Relaxed structures: amorphous Ge30Ga8S62

A learned potential made each cell by melting and quenching, and set its density. DFT then relaxed only the atoms.

A cell of the glass (Ga6Ge24S49), relaxed in r2SCAN-D3:
79
Lattice="12.6863 0 0 0 12.6863 0 0 0 12.6863" pbc="T T T"
S 5.174 6.005 0.129
Ga 4.866 8.316 0.137
S 4.63 2.623 0.343
Ge 10.588 10.988 0.438
S 6.43 9.701 0.73
Ge 3.747 0.682 0.835
S 7.527 0.385 1.011
S 1.549 0.834 1.236
Ga 6.717 2.517 1.229
Ge 2.224 5.921 1.272
S 8.536 6.759 1.476
S 2.917 8.418 1.508
S 11.659 9.444 1.78
S 0.006 6.057 1.995
S 10.933 0.422 2.462
Ge 6.973 8.494 2.549
Ge 8.784 12.58 2.708
S 4.381 12.63 2.837
Ge 2.359 0.804 3.29
S 6.471 3.653 3.279
S 8.423 10.295 3.306
S 9.808 3.705 3.578
Ge 8.261 5.655 3.643
Ge 10.555 9.568 3.646
Ge 3.133 8.177 3.776
S 3.687 6.02 3.985
Ge 12.592 6.793 4.055
S 2.309 2.734 4.261
S 10.46 7.487 4.501
S 1.099 8.63 4.523
Ga 11.735 0.021 4.558
Ge 7.981 2.72 4.647
S 8.064 0.51 4.686
S 4.457 9.662 4.834
S 1.329 12.164 4.752
S 11.013 10.76 5.443
Ga 11.142 3.939 5.493
S 0.272 5.272 5.591
S 11.84 1.794 6.044
Ge 1.625 1.581 6.192
Ge 3.989 5.876 6.233
S 6.027 6.749 6.568
S 5.573 1.11 6.672
Ge 4.694 8.54 6.786
S 9.73 4.852 7.023
Ge 8.236 3.265 7.066
S 3.266 4.025 7.166
S 2.822 7.436 7.323
S 9.108 1.402 7.833
S 7.394 10.652 7.913
Ge 4.945 2.762 7.959
Ga 7.174 0.353 8.169
S 9.953 8.065 8.189
S 6.657 4.052 8.437
S 10.961 11.564 8.462
S 3.922 11.531 8.61
Ge 5.335 9.866 8.747
Ge 9.486 10.025 9.014
S 12.351 4.326 9.261
S 0.819 0.897 9.712
S 3.725 2.22 9.738
Ge 4.638 0.24 10.238
S 6.79 0.457 10.381
Ga 9.657 7.513 10.381
Ge 11.756 12.38 10.387
Ge 4.149 6.103 10.457
S 7.658 6.473 10.454
S 4.346 8.592 10.506
Ge 12.349 2.552 10.648
Ge 0.042 5.442 11.136
S 9.013 9.681 11.107
S 10.533 1.381 11.215
S 1.954 6.683 11.451
S 11.284 6.94 11.812
S 12.476 10.932 11.833
S 3.786 11.829 11.935
S 8.098 3.634 12.523
S 0.286 3.663 12.481
Ge 7.439 5.702 12.479

A cell of the glass (Ga6Ge24S49), relaxed in r2SCAN-D3:
79
Lattice="12.6863 0 0 0 12.6863 0 0 0 12.6863" pbc="T T T"
S 7.75 2.928 0.813
S 11.037 1.126 0.972
S 8.57 6.365 0.973
Ge 11.447 8.339 1.286
S 4.288 2.328 1.359
S 0.583 9.605 1.566
S 1.803 12.367 1.631
S 11.753 6.291 2.056
S 9.802 9.645 2.109
Ga 9.252 1.83 2.19
Ge 7.969 4.636 2.204
Ge 12.624 0.634 2.412
Ge 8.354 8.039 2.431
S 6.229 8.69 2.48
Ge 2.793 1.402 2.638
S 8.053 0.109 3.133
Ge 5.886 2.132 3.074
S 0.939 2.49 3.189
S 5.992 5.104 3.249
S 2.439 7.103 3.371
S 9.516 3.694 3.572
Ge 0.328 10.129 3.726
Ge 0.301 6.782 3.833
S 11.838 11.96 4.032
Ge 6.29 7.208 4.15
S 4.188 0.784 4.359
S 8.502 7.293 4.555
S 11.99 8.521 4.841
S 2.32 10.388 4.927
S 12.53 5.091 5.144
Ga 3.012 8.036 5.326
Ge 8.195 0.342 5.357
S 3.406 4.176 5.496
Ge 7.956 4.154 5.582
S 5.18 7.799 5.912
S 6.925 2.038 6.018
S 7.344 11.092 6.119
S 10.173 0.732 6.22
Ga 3.375 2.028 6.16
S 1.323 1.038 6.411
Ge 1.66 5.163 6.441
Ge 9.31 9.869 6.819
Ge 1.549 11.587 6.83
S 9.945 4.181 7.089
S 2.009 7.224 7.161
S 12.252 10.752 7.344
S 6.492 4.927 7.805
Ga 9.776 2.074 7.999
S 0.945 3.905 8.144
S 8.596 7.832 8.13
S 4.477 1.748 8.258
S 3.07 10.934 8.267
Ga 8.677 5.527 8.399
Ge 7.067 12.016 8.788
S 5.945 9.852 8.87
Ge 6.281 3.081 8.992
S 12.057 7.008 8.967
S 9.473 10.94 9.187
Ge 11.59 11.918 9.154
S 11.503 1.403 9.391
Ge 2.407 1.658 9.635
S 8.126 2.005 9.567
Ge 0.803 5.482 9.708
Ge 6.776 7.787 9.665
S 2.923 5.952 10.384
Ge 2.388 11.225 10.438
Ge 3.499 3.838 10.528
S 8.973 5.424 10.627
Ge 10.953 6.355 10.811
S 0.162 11.182 10.884
S 5.645 3.864 11.011
Ga 5.554 10.241 11.123
S 3.343 0.355 11.262
S 6.71 12.183 11.392
S 12.389 4.782 11.501
S 3.415 9.632 11.588
Ge 8.679 10.898 11.749
S 11.003 8.357 11.816
S 7.353 8.921 11.812

A cell of the glass (Ga6Ge24S50), relaxed in r2SCAN-D3:
80
Lattice="12.7414 0 0 0 12.7414 0 0 0 12.7414" pbc="T T T"
Ge 10.239 0.369 0.48
Ga 0.999 6.593 0.506
Ge 5.681 11.107 0.573
S 10.692 10.951 0.793
S 11.789 1.944 0.868
S 0.751 8.806 0.953
Ge 8.853 9.614 1.02
Ga 7.76 2.921 1.056
S 3.126 6.008 1.131
Ge 10.236 6.106 1.233
S 4.626 0.118 1.473
S 8.44 0.844 1.6
S 12.201 5.246 1.554
S 7.095 10.368 2.159
S 5.928 3.298 2.324
S 9.049 4.479 2.288
S 9.825 8.018 2.293
S 1.079 12.347 2.478
Ge 1.497 8.951 3.015
Ge 3.227 12.037 3.022
S 3.598 9.839 3.224
Ge 6.969 4.911 3.413
S 6.265 6.974 3.395
S 1.695 6.857 3.821
S 11.055 0.806 4.002
Ge 0.135 12.397 4.528
S 3.678 0.843 4.6
Ge 0.3 9.973 4.911
S 7.716 1.265 5.163
S 11.43 5.102 5.15
S 7.442 4.628 5.545
Ge 0.208 6.676 5.515
Ga 6.994 6.84 5.564
Ge 9.805 0.775 5.845
S 11.662 8.493 5.798
Ge 1.848 0.848 5.896
Ge 3.007 4.854 5.928
S 5.624 10.999 5.99
S 2.193 10.047 6.11
S 1.364 3.03 6.374
S 8.323 8.307 6.57
Ge 7.221 12.371 6.573
S 9.299 11.524 6.738
Ga 11.86 3.749 6.903
S 5.008 7.42 6.934
S 1.561 6.189 7.214
Ga 6.454 9.3 7.203
S 10.674 1.924 7.489
S 2.573 0.275 7.925
S 4.44 4.081 7.874
Ge 1.699 10.956 8.047
S 6.707 0.797 8.451
S 12.248 11.342 8.472
S 11.064 5.174 8.598
Ge 5.302 5.979 8.631
S 7.475 5.882 9.145
S 2.627 9.536 9.4
S 6.275 9.923 9.437
Ge 2.679 4.283 9.667
Ge 5.767 12.112 9.829
S 0.681 1.906 10.07
S 3.797 6.588 10.216
Ge 12.642 12.547 10.293
Ge 8.465 10.539 10.446
S 3.882 0.066 10.616
Ge 11.571 4.917 10.696
S 10.447 0.678 10.861
S 0.568 6.245 11.017
Ga 2.901 10.843 11.211
Ge 7.667 5.186 11.257
Ge 11.77 2.53 11.448
S 4.046 3.385 11.412
S 7.926 3.044 11.536
S 9.809 6.177 11.68
S 7.055 12.179 11.728
S 8.098 8.799 11.891
S 0.818 11.528 11.973
Ge 4.312 5.406 12.149
S 4.339 9.606 12.478
S 6.361 6.151 12.739

A cell of the glass (Ga6Ge24S49), relaxed in r2SCAN-D3:
79
Lattice="12.6863 0 0 0 12.6863 0 0 0 12.6863" pbc="T T T"
S 10.861 4.047 0.055
S 3.767 0.143 0.375
S 1.155 2.421 0.378
Ge 7.711 8.127 0.508
Ge 10.031 2.107 0.635
Ge 3.338 2.273 0.687
S 0.915 6.162 0.828
S 8.904 9.796 1.02
S 3.16 9.403 1.099
S 12.261 9.384 1.122
Ga 0.437 0.27 1.159
Ga 12.659 4.222 1.37
S 5.914 7.472 1.511
S 10.972 0.518 1.79
S 6.506 3.716 1.776
Ge 12.561 7.479 2.249
Ge 1.358 10.009 2.338
Ge 8.444 2.649 2.543
S 3.632 5.479 2.472
Ge 4.879 9.248 2.474
Ge 4.23 3.412 2.715
S 6.027 11.068 2.822
S 10.626 6.696 2.969
S 1.339 12.072 3.062
Ga 8.057 10.119 3.154
S 12.551 3.498 3.484
S 7.493 0.982 3.681
S 1.073 8.423 3.898
S 10.004 11.032 4.036
S 8.887 4.071 4.203
Ge 10.979 4.829 4.172
Ga 3.866 6.341 4.535
S 8.06 8.313 4.577
S 4.226 8.626 4.58
S 4.108 2.477 4.721
Ge 8.945 0.05 5.096
S 2.038 5.67 5.638
S 5.781 5.855 5.783
Ga 6.187 8.205 5.843
S 10.569 1.176 6.11
Ge 2.718 3.647 6.116
Ge 9.425 9.774 6.151
S 11.153 5.489 6.303
S 2.346 11.54 6.478
S 7.844 11.49 6.498
S 0.896 2.478 6.61
Ge 0.133 10.96 6.631
S 5.092 0.365 7.247
S 7.515 2.664 7.182
S 0.049 8.344 7.278
Ge 12.3 4.068 7.582
S 6.363 9.213 7.792
Ge 9.412 1.866 7.909
Ge 4.836 5.674 7.856
S 3.907 3.698 8.056
S 3.529 7.529 8.126
Ge 3.292 12.334 8.3
Ge 1.291 7.263 8.748
Ge 6.065 1.708 8.793
S 12.301 11.63 8.757
S 10.924 3.055 9.036
S 0.695 5.154 9.22
Ga 12.106 9.499 9.277
S 6.341 5.944 9.352
S 8.814 0.305 9.474
S 2.356 1.244 9.612
Ge 5.502 8.154 9.673
S 10.037 8.825 9.916
S 3.647 10.893 10.004
S 0.98 8.401 10.593
S 7.867 3.587 10.997
Ge 2.513 12.383 11.192
Ge 8.654 1.493 11.368
Ge 10.733 7.48 11.498
S 4.25 3.565 11.774
S 8.353 6.659 11.866
S 0.542 11.77 11.942
Ge 6.27 2.858 12.307
S 6.782 0.7 12.359

A cell of the glass (Ga8Ge24S51), relaxed in r2SCAN-D3:
83
Lattice="12.8886 0 0 0 12.8886 0 0 0 12.8886" pbc="T T T"
S 3.526 12.146 0.218
Ge 10.48 2.869 0.45
Ge 0.633 8.341 0.528
S 6.784 4.186 0.704
S 5.998 8.883 0.742
S 0.026 10.471 0.789
S 11.468 0.928 1.007
Ga 3.907 8.112 1.089
Ge 5.193 0.17 1.334
Ga 11.232 6.612 1.559
Ga 2.037 11.288 1.741
S 3.916 5.979 1.856
Ge 10.438 10.365 1.909
S 10.297 4.524 2.128
S 0.482 6.92 2.205
S 4.479 1.999 2.375
S 9.886 8.151 2.428
S 6.398 11.587 2.532
Ge 6.398 3.138 2.634
S 0.835 3.435 2.693
Ge 12.788 1.432 2.782
S 2.934 9.428 2.773
S 8.111 1.86 3.14
S 1.422 12.781 3.339
Ge 4.812 6.294 3.819
Ga 11.859 3.833 3.893
Ga 7.041 0.158 4.232
S 5.976 8.123 4.214
Ge 4.753 10.159 4.237
S 6.304 4.645 4.283
S 11.37 1.708 4.487
Ge 9.334 9.978 4.831
Ge 9.125 5.848 4.908
S 11.727 10.42 5.019
S 3.143 5.88 5.289
S 5.228 0.533 5.476
S 11.666 5.48 5.5
Ge 0.421 8.681 5.49
S 8.35 12.019 5.885
Ge 0.18 12.209 5.936
S 2.04 10.479 6.066
S 8.718 4.105 6.394
S 9.079 8.054 6.423
Ga 6.268 12.252 7.034
Ge 4.203 5.217 7.125
S 5.111 3.183 7.216
S 5.375 10.161 7.24
Ge 10.686 4.403 7.319
S 2.204 1.248 7.468
S 5.965 6.506 7.58
S 12.721 8.248 7.842
Ge 3.299 10.196 7.943
S 11.893 2.738 8.036
Ge 10.531 7.805 8.06
S 12.38 11.887 8.341
Ge 3.444 2.768 8.603
S 2.569 4.84 8.618
S 2.966 8.125 8.701
Ge 8.804 1.497 8.867
S 10.429 5.848 9.033
Ge 1.323 0.09 9.148
S 6.925 12.778 9.177
Ge 5.061 7.556 9.284
S 10.137 9.445 9.587
Ge 12.64 9.918 9.657
S 2.782 11.392 9.762
S 6.391 9.162 10.021
Ga 11.662 2.129 10.279
Ga 6.019 1.514 10.491
S 7.624 3.193 10.461
S 10.019 0.622 10.581
S 3.907 2.095 10.658
S 0.763 1.205 10.92
S 5.052 6.255 11.106
S 11.432 3.925 11.688
Ge 9.883 8.566 11.731
Ge 6.478 7.823 11.809
S 8.521 6.85 11.867
S 11.773 7.341 12.199
S 2.438 8.254 12.23
S 6.818 0.602 12.562
Ge 8.04 2.618 12.634
S 9.517 10.483 12.64

A cell of the glass (Ga6Ge24S49), relaxed in r2SCAN-D3:
79
Lattice="12.6863 0 0 0 12.6863 0 0 0 12.6863" pbc="T T T"
S 4.374 1.931 0.063
Ge 11.853 1.064 0.303
S 10.7 10.123 0.272
Ge 9.94 8.055 0.629
S 6.297 11.559 0.81
Ge 6.272 1.116 1.012
S 11.64 6.68 0.997
S 8.504 4.769 1.585
S 0.386 12.258 1.595
S 5.088 5.233 1.867
Ge 9.713 1.534 2.002
S 8.378 8.491 2.164
Ge 10.551 5.245 2.3
Ga 11.254 11.027 2.362
S 4.587 8.772 2.587
Ge 5.182 10.939 2.647
S 3.385 12.12 2.846
S 6.426 1.775 3.103
S 11.791 3.608 3.067
S 9.591 12.24 3.121
S 2.611 2.751 3.338
S 12.33 9.344 3.41
Ge 3.667 4.631 3.51
Ga 4.311 1.263 3.758
S 2.234 6.29 4.097
Ge 8.842 7.774 4.218
Ge 9.803 3.17 4.449
S 10.308 6.129 4.364
Ge 5.586 8.703 4.567
S 6.417 10.753 4.552
S 6.872 6.955 4.944
Ge 12.672 10.084 5.43
S 4.738 4.67 5.586
S 9.323 9.399 5.588
S 1.931 11.198 5.854
S 4.543 1.173 6.035
Ge 3.228 6.296 6.083
S 10.859 2.575 6.304
S 4.025 8.449 6.316
S 11.421 11.702 6.359
S 12.611 8.102 6.523
Ge 3.125 2.87 6.599
S 8.257 12.523 7.059
Ge 5.959 12.152 7.414
Ge 0.615 11.945 7.476
Ga 9.133 1.948 7.611
S 7.414 3.451 7.718
Ga 8.908 8.593 7.673
S 2.072 5.9 7.902
S 9.222 6.414 8.137
S 1.048 1.208 8.446
S 6.911 9.585 8.4
Ge 5.203 8.251 8.494
S 5.697 6.165 8.627
Ge 12.094 8.704 8.585
S 3.998 3.014 8.953
S 10.257 9.806 9.048
S 0.853 10.408 9.171
Ge 3.307 10.963 9.215
Ge 6.198 2.659 9.319
Ga 3.736 5.288 9.358
Ge 8.626 12.194 9.505
S 9.932 1.355 9.606
S 6.202 0.515 9.79
S 12.262 7.091 10.112
S 3.835 8.876 10.081
Ge 10.074 6.42 10.187
Ge 1.171 0.67 10.646
S 10.284 4.297 10.824
S 6.548 4.248 11.16
S 11.974 12.213 11.165
S 2.848 12.048 11.274
S 8.691 7.559 11.543
S 3.178 5.341 11.568
S 0.811 2.363 12.011
Ga 8.593 3.788 12.233
Ge 0.504 10.573 12.469
S 8.217 1.456 12.565
Ge 4.702 4.118 12.596
